Relaxed structures from a DFT study of an O vacancy near the interface of monoclinic HfO2(001) on amorphous SiO2

They can include metastable forms and reference structures, such as a clean host or a free molecule. Learned potentials proposed many of the starting structures, and made any amorphous part.

A periodic cell (Hf100O355Si78), relaxed in HSE06:
533
Lattice="11.5873 11.5557 0 -11.3424 11.5557 0 0 0 26.6217" pbc="T T T"
O -0.959 1.826 0.109
O 0.531 4.073 0.061
O 2.886 8.651 0.06
O -3.514 8.824 0.111
O 7.955 8.841 0.099
O -8.01 11.303 0.093
O 3.456 11.324 0.094
O -0.84 13.38 0.118
O 0.656 15.632 0.059
O 3.004 20.191 0.096
O 1.219 6.725 0.208
O 1.302 18.292 0.207
O -5.143 15.698 0.315
O 6.289 15.705 0.317
O -1.824 5.292 0.525
O 0.598 9.294 0.514
O -8.553 13.823 0.531
O 2.91 13.853 0.518
O -1.694 16.865 0.511
O 0.722 20.867 0.521
O -3.876 11.785 0.65
O 7.584 11.809 0.627
O 5.495 7.025 0.697
Hf -5.772 11.393 0.706
Hf 5.693 11.406 0.686
O -6.01 7.015 0.761
Hf 3.589 6.789 0.853
Hf -1.461 9.01 0.978
Hf 3.669 18.336 0.953
Hf -1.333 20.576 0.974
Hf 0.792 2.225 1.227
Hf 0.914 13.784 1.229
Hf -3.697 4.483 1.256
Hf -3.553 16.039 1.263
Hf -2.211 12.338 1.42
Hf 9.252 12.344 1.41
Hf 4.856 14.748 1.397
Hf -6.607 14.763 1.377
Hf 2.411 10.089 1.545
Hf 0.139 5.583 1.587
Hf -9.053 10.093 1.557
Hf 0.257 17.142 1.585
O 3.621 4.93 1.723
Hf -4.637 7.98 1.682
Hf 6.835 7.992 1.669
O -10.147 11.861 1.781
O 1.323 11.865 1.781
O -3.016 14.234 1.828
O 8.44 14.237 1.821
O 3.745 16.456 1.766
O -5.6 9.716 1.903
O 5.86 9.725 1.884
O -0.829 7.348 2.006
O -0.708 18.909 2.007
O -1.33 10.684 2.405
O 10.133 10.69 2.4
O -5.862 13.015 2.374
O 5.596 13.001 2.368
O 0.914 3.769 2.543
O -3.717 6.162 2.468
O 3.287 8.339 2.54
O 1.034 15.331 2.547
O -3.588 17.726 2.464
O -8.175 8.356 2.573
O -0.639 1.742 2.74
O -2.841 8.662 2.725
O 8.621 8.668 2.717
O -0.51 13.296 2.747
O 1.647 6.256 2.849
O -7.59 10.967 2.776
O 3.86 10.955 2.78
O -5.03 15.577 2.828
O 6.43 15.569 2.833
O 1.805 17.824 2.822
O -1.14 5.109 3.224
O -7.787 14.424 3.212
O 3.669 14.405 3.231
O -1.019 16.666 3.221
O 1.258 9.733 3.268
O -3.188 12.112 3.299
O 8.27 12.11 3.286
O 1.38 21.293 3.279
O -5.572 7.575 3.497
O 5.881 7.57 3.468
Hf 2.624 4.624 3.691
Hf -1.964 6.964 3.712
Hf 4.836 9.339 3.736
Hf -11.123 11.554 3.655
Hf 0.346 11.55 3.657
Hf -4.194 13.845 3.692
Hf 7.273 13.842 3.693
Hf 2.747 16.17 3.698
Hf -1.844 18.523 3.709
Hf -6.622 9.346 3.751
Hf -7.365 12.619 4.023
Hf 4.096 12.603 4.032
Hf 1.772 7.925 4.123
Hf -2.794 10.295 4.106
Hf 8.667 10.297 4.1
Hf 1.897 19.484 4.135
Hf -0.602 3.352 4.156
Hf -5.146 5.685 4.181
Hf -0.481 14.906 4.16
Hf -5.024 17.244 4.173
O 2.064 12.341 4.415
O -9.399 12.354 4.402
O -2.605 3.035 4.512
O 4.325 5.387 4.479
O -4.805 10.027 4.465
O 6.655 10.018 4.458
O -2.483 14.595 4.514
O 4.447 16.941 4.486
O -0.237 7.558 4.57
O -0.112 19.11 4.568
O 10.546 10.554 5.045
O -5.477 12.872 5.039
O 5.986 12.869 5.037
O 1.311 3.643 5.097
O -3.244 5.93 5.119
O 3.644 8.25 5.148
O -0.915 10.554 5.051
O 1.432 15.192 5.105
O -3.123 17.487 5.117
O -7.818 8.249 5.163
O -0.305 1.466 5.335
O -7.084 10.722 5.346
O 4.38 10.717 5.344
O -0.183 13.023 5.342
O 2.074 6.078 5.421
O -2.507 8.383 5.377
O -4.734 15.334 5.389
O 6.732 15.331 5.391
O 2.193 17.63 5.416
O -2.385 19.938 5.371
O 1.366 8.969 5.916
O -3.18 11.295 5.931
O 8.28 11.298 5.922
O -7.743 13.61 5.894
O 3.722 13.599 5.903
O 1.489 20.523 5.921
O -0.962 4.383 5.955
O 5.959 6.601 6.042
O -0.841 15.942 5.957
O -5.505 6.59 6.055
Hf 1.599 1.741 6.279
Hf -2.978 4.055 6.348
Hf -0.607 8.62 6.345
Hf -5.181 10.963 6.296
Hf 6.282 10.958 6.292
Hf 1.72 13.293 6.288
Hf -2.857 15.612 6.347
Hf -0.486 20.173 6.341
Hf 3.932 6.358 6.375
Hf 4.055 17.912 6.379
Hf -8.355 9.656 6.744
Hf 3.106 9.654 6.74
Hf -1.435 11.974 6.715
Hf 10.027 11.975 6.708
Hf -6.023 14.31 6.719
Hf 5.442 14.306 6.72
Hf 0.776 5.068 6.787
Hf -3.762 7.349 6.793
Hf 0.898 16.62 6.791
Hf -3.641 18.903 6.79
O -9.327 11.446 7.034
O 2.138 11.444 7.044
O 4.372 4.537 7.145
O -4.749 9.124 7.105
O 6.72 9.124 7.105
O -2.368 13.793 7.138
O 9.096 13.791 7.135
O 4.491 16.088 7.145
O -0.147 6.857 7.24
O -0.025 18.41 7.239
O -0.585 10.278 7.649
O -0.464 21.833 7.639
O 1.651 3.355 7.707
O -5.134 12.607 7.66
O 6.33 12.603 7.658
O 1.774 14.909 7.716
O -2.894 5.656 7.767
O -7.463 7.958 7.769
O 4 7.96 7.761
O -2.771 17.211 7.771
O 0.104 1.29 7.944
O -6.678 10.519 7.929
O 4.786 10.518 7.929
O 2.45 5.915 8.043
O -2.109 8.192 8.039
O 0.228 12.843 7.954
O -4.319 15.18 7.995
O 7.147 15.178 7.995
O 2.573 17.47 8.041
O -1.986 19.745 8.033
O 2.008 9.299 8.505
O -2.514 11.637 8.522
O 8.948 11.634 8.514
O -7.065 13.987 8.535
O 4.403 13.986 8.539
O 2.133 20.857 8.506
O -0.309 4.707 8.616
O -0.188 16.26 8.62
O -4.796 7.036 8.682
O 6.662 7.031 8.676
Hf -5.796 8.806 8.94
Hf 5.665 8.804 8.937
Hf -10.379 11.112 8.867
Hf 1.089 11.11 8.879
Hf -3.429 13.427 8.903
Hf 8.034 13.425 8.902
Hf 3.321 4.208 8.974
Hf 3.447 15.762 8.975
Hf -1.235 6.51 9.072
Hf -1.112 18.065 9.069
Hf -6.641 12.152 9.283
Hf 4.824 12.151 9.285
Hf 0.155 2.894 9.369
Hf -4.363 5.205 9.434
Hf -2.087 9.832 9.364
Hf 9.374 9.829 9.354
Hf 0.28 14.447 9.377
Hf -4.246 16.761 9.438
Hf 2.484 7.554 9.455
Hf 2.612 19.11 9.454
O -4.074 9.54 9.731
O 7.389 9.528 9.731
O -8.638 11.813 9.657
O 2.828 11.813 9.668
O -1.83 2.434 9.873
O 0.523 7.102 9.929
O -1.706 13.992 9.877
O -6.251 16.449 9.866
O 5.219 16.449 9.863
O 0.649 18.658 9.922
O -0.21 10.132 10.21
O -0.09 21.689 10.194
O 2.014 3.183 10.299
O -4.758 12.4 10.254
O 6.708 12.398 10.254
O 2.141 14.735 10.309
O -2.502 5.365 10.383
O -7.04 7.739 10.392
O 4.421 7.736 10.388
O -2.383 16.929 10.398
O 0.463 0.99 10.537
O -6.329 10.23 10.51
O 5.137 10.227 10.509
O -4.007 14.847 10.531
O 7.458 14.846 10.532
O 2.827 5.602 10.639
O 0.587 12.546 10.553
O 2.957 17.155 10.635
O -1.777 7.91 10.741
O -1.65 19.463 10.733
O 2.106 8.834 11.107
O -2.495 10.955 11.141
O 8.964 10.951 11.129
O -7.029 13.177 11.063
O 4.44 13.178 11.066
O 2.23 20.385 11.107
O -0.218 3.871 11.253
O -0.092 15.425 11.256
O -4.748 6.123 11.523
Hf -9.028 12.761 11.515
Hf 2.443 12.769 11.528
O -4.631 17.677 11.525
Hf -2.253 3.629 11.586
Hf 4.703 5.926 11.629
Hf -4.406 10.466 11.601
Hf 7.06 10.455 11.601
Hf -2.128 15.184 11.59
Hf 4.834 17.478 11.626
Hf 0.104 8.255 11.716
Hf 0.234 19.801 11.71
Hf -0.711 11.537 11.842
Hf 10.749 11.534 11.818
Hf -5.217 13.757 11.79
Hf 6.251 13.754 11.794
Hf -7.614 9.463 11.896
Hf 3.847 9.468 11.894
Hf 1.544 4.596 12.032
Hf 1.675 16.146 12.032
O -8.448 11.137 12.336
O 3.018 11.141 12.343
Hf -3.071 7.043 12.416
O -3.949 8.771 12.381
O 7.526 8.761 12.384
Hf -2.936 18.587 12.4
O -6.346 15.408 12.484
O 5.136 15.417 12.488
O 1.447 6.88 12.581
O 1.582 18.417 12.565
O -0.45 9.842 12.72
O -0.336 21.393 12.698
O 2.526 2.887 12.83
O -1.716 13.204 12.811
O 9.756 13.204 12.793
O -4.149 12.232 12.881
O 7.327 12.226 12.877
O 2.669 14.449 12.851
O -7.466 7.704 12.999
O 3.996 7.714 12.998
O -3.736 14.631 13.038
O 7.737 14.624 13.042
O -2.136 4.961 13.082
O -6.013 10.504 13.082
O 5.455 10.513 13.079
O -10.662 12.197 13.138
O -1.995 16.498 13.096
O -1 7.083 13.201
O 0.817 12.221 13.157
O -0.859 18.624 13.182
O 3.274 5.399 13.268
O 3.408 16.939 13.271
Si -7.36 14.646 13.523
Si 4.124 14.674 13.545
Si 2.706 6.891 13.591
O -6.575 13.146 13.595
O 4.908 13.165 13.596
Si 8.371 13.257 13.644
Si 2.833 18.429 13.585
O 0.453 4.783 13.651
Si -3.108 13.265 13.65
O 0.593 16.329 13.654
Si -0.896 5.585 13.94
Si -0.755 17.134 13.943
Si -6.321 11.599 14.232
Si 5.161 11.617 14.226
O 1.602 9.841 14.281
O 1.706 21.356 14.253
O -3.444 6.958 14.395
Si -10.662 11.259 14.444
O -3.27 18.487 14.383
Si 0.836 11.304 14.477
O 10.764 11.004 15.046
O -7.487 15.064 15.028
O 2.298 7.423 15.067
O -7.556 11.033 15.062
O -0.666 11.05 15.079
O 3.926 11.071 15.066
O 4.037 15.077 15.062
O 2.409 18.945 15.06
O -3.179 13.248 15.272
O 8.325 13.232 15.267
O -5.227 11.798 15.393
O 6.261 11.81 15.38
O -1.092 5.373 15.536
O -2.46 9.121 15.525
O -0.921 16.936 15.545
Si 1.713 20.336 15.525
Si 1.628 8.821 15.551
O 8.937 9.108 15.594
O -9.852 11.94 15.692
O 1.649 11.982 15.725
Si -3.242 7.711 15.788
Si -3.119 19.204 15.8
O 0.167 20.187 15.942
O 0.092 8.688 16.01
Si -1.1 9.801 16.026
Si -1.004 21.322 16.013
Si -4.485 12.947 16.236
Si 7.018 12.938 16.235
Si -8.591 11.105 16.28
Si 2.917 11.146 16.304
O -5.398 14.287 16.432
O 6.138 14.297 16.447
O 6.771 7.811 16.466
O -4.658 8.026 16.478
Si -6.791 15.13 16.464
Si 4.751 15.153 16.494
O 4.72 5.151 16.742
O -9.032 9.58 16.666
O 2.487 9.616 16.683
O 4.925 16.732 16.776
O -2.445 6.91 16.982
O -2.293 18.44 16.996
Si -1.232 5.851 17.07
Si -1.062 17.404 17.083
O 0.15 6.542 17.548
O -1.285 10.346 17.518
O 10.255 10.324 17.509
O -7.975 11.873 17.544
O -7.895 14.522 17.46
O 3.678 14.551 17.528
O 3.555 11.906 17.563
O 0.3 18.127 17.572
O -6.863 7.729 17.677
O 4.56 7.685 17.676
O 7.329 12.308 17.689
O -4.158 12.359 17.702
Si 6.068 8.289 17.82
Si 4.186 6.124 17.923
Si -5.379 8.383 17.859
O 6.301 9.875 17.891
Si 4.349 17.723 17.928
O -5.238 9.971 18.071
O 2.768 17.57 18.111
O -1.481 4.699 18.224
O 2.613 5.986 18.154
O -1.289 16.243 18.233
Si -8.354 13.246 18.317
Si 3.22 13.269 18.378
O 1.416 1.691 18.639
Si 7.027 11.063 18.712
O 1.647 13.287 18.702
Si 1.182 6.369 18.769
Si -4.45 11.181 18.802
Si 1.354 17.945 18.772
Si -1.414 10.632 19.086
Si 10.057 10.574 19.076
O 4.999 5.586 19.212
O -4.793 7.7 19.221
O 6.608 7.674 19.236
O 5.109 17.225 19.26
O 8.459 10.648 19.363
O -3.002 10.768 19.419
O -0.587 11.968 19.431
O 10.808 11.938 19.471
O 1.291 7.732 19.607
O -7.482 13.318 19.647
O 1.49 19.3 19.621
Si -0.777 4.393 19.684
O 0.631 5.189 19.722
O 4.114 13.295 19.703
Si -0.593 15.958 19.701
O 0.811 16.764 19.732
Si 0.339 1.476 19.833
O -0.728 9.429 19.932
O 5.956 11.39 19.871
Si 0.53 13.044 19.853
O -0.571 20.944 19.923
O -0.48 2.845 19.978
Si 6.152 6.348 20.038
O -5.444 11.638 19.993
O -0.285 14.416 20.016
Si -5.319 6.433 20.07
O -3.91 16.959 20.244
O -4.09 5.441 20.334
Si 0.714 8.934 20.489
O 1.822 10.126 20.45
O -9.625 10.157 20.457
Si 0.881 20.494 20.494
Si 4.952 12.343 20.691
Si -6.591 12.519 20.709
O -1.676 4.875 20.94
O -1.51 16.446 20.947
O -10.182 12.585 21.178
O 1.321 12.557 21.201
O 5.489 6.579 21.5
O -6.004 6.819 21.495
O 5.969 13.266 21.525
O -5.788 13.661 21.502
Si -2.994 16.589 21.528
Si -3.141 5.013 21.566
Si 2.205 11.233 21.582
Si -9.275 11.284 21.584
O 3.809 11.541 21.551
O -7.68 11.645 21.572
O 0.545 8.481 22.039
O 5.356 15.746 22.003
O 0.71 20.051 22.046
O -3.599 15.191 22.144
O 7.879 15.147 22.163
Si 6.38 14.551 22.386
Si -5.171 14.815 22.437
Si 5.197 5.409 22.598
Si 5.158 17.25 22.577
O -3.091 17.784 22.642
O -3.176 6.196 22.694
O 3.653 5.392 23.027
O -9.756 10.644 23.016
O 1.718 10.601 23.015
O 3.665 17.37 23.115
Si 0.743 9.329 23.4
Si 0.882 20.908 23.405
O -5.463 5.839 23.865
O -0.691 9.811 23.94
O 6.195 14.018 23.912
O -5.308 14.107 23.918
O -5.339 17.41 23.938
O -0.564 21.367 23.936
Si -4.071 6.611 23.995
Si -3.946 18.191 23.979
O 7.122 8.196 24.237
O -4.349 8.172 24.258
O -1.206 12.248 24.342
O 10.266 12.251 24.331
O -0.223 2.976 24.424
O 1.72 4.658 24.387
O -0.121 14.536 24.43
O 1.849 16.183 24.368
O -3.182 10.409 24.506
O 8.287 10.425 24.496
Si 3.251 5.087 24.57
O 1.324 8.4 24.586
O -7.787 12.97 24.609
O 3.662 12.986 24.595
Si 3.347 16.712 24.568
O 1.471 19.991 24.598
O -0.745 5.489 24.763
Si -1.653 10.758 24.805
Si 9.817 10.763 24.797
O -0.593 17.065 24.756
Si 4.942 13.978 24.909
O 4.286 15.44 24.94
Si -6.518 13.964 24.953
Si 0.337 4.346 25.076
Si 0.465 15.901 25.071
Si -0.363 1.603 25.212
Si -0.247 13.161 25.218
O -7.226 15.395 25.163
O -3.31 6.032 25.305
Si -4.185 9.41 25.306
Si 7.283 9.425 25.293
O -3.149 17.615 25.265
O 3.476 6.271 25.584
O -5.513 10.191 25.735
O 5.953 10.205 25.719
O -10.204 12.622 25.673
O 1.259 12.635 25.678
O 3.563 17.758 25.717
Si -1.771 6.206 25.778
Si -1.626 17.782 25.764
O -1.301 7.707 26.015
Si -8.574 12.631 25.99
Si 2.894 12.651 25.985
O -1.165 19.286 26.007
Si 1.384 8.208 26.183
Si 1.505 19.774 26.193
O -1.48 10.748 26.42
O 9.986 10.758 26.414
O -6.092 13.346 26.4
O 5.34 13.38 26.379
